Relaxed crystal structures

MnU2O6 (I4/mmm), relaxed in r2SCAN+U:
{"group": "I4/mmm", "cell": {"a": 3.751, "c": 15.701}, "sites": [["Mn", "2a", 0, 0, 0], ["U", "4e", 0, 0, 0.3412], ["O", "8g", 0, 0.5, 0.0868], ["O", "4d", 0, 0.5, 0.25]]}

MnPa2O6 (I4/mmm), relaxed in r2SCAN+U:
{"group": "I4/mmm", "cell": {"a": 3.778, "c": 15.86}, "sites": [["Mn", "2a", 0, 0, 0], ["Pa", "4e", 0, 0, 0.3417], ["O", "8g", 0, 0.5, 0.0865], ["O", "4d", 0, 0.5, 0.25]]}

CdPa2O6 (Immm), relaxed in r2SCAN+U:
{"group": "Immm", "cell": {"a": 3.84, "b": 11.283, "c": 5.385}, "sites": [["Cd", "2a", 0, 0, 0], ["Pa", "4g", 0, 0.3365, 0], ["O", "4j", 0.5, 0, 0.267], ["O", "8l", 0, 0.1745, 0.2604]]}

MnMoO4 (I41/a), relaxed in PBE+U:
{"group": "I4_1/a", "origin": 2, "cell": {"a": 5.105, "c": 11.108}, "sites": [["Mo", "4a", 0, 0.25, 0.125], ["Mn", "4b", 0, 0.25, 0.625], ["O", "16f", 0.1622, 0.0004, 0.211]]}
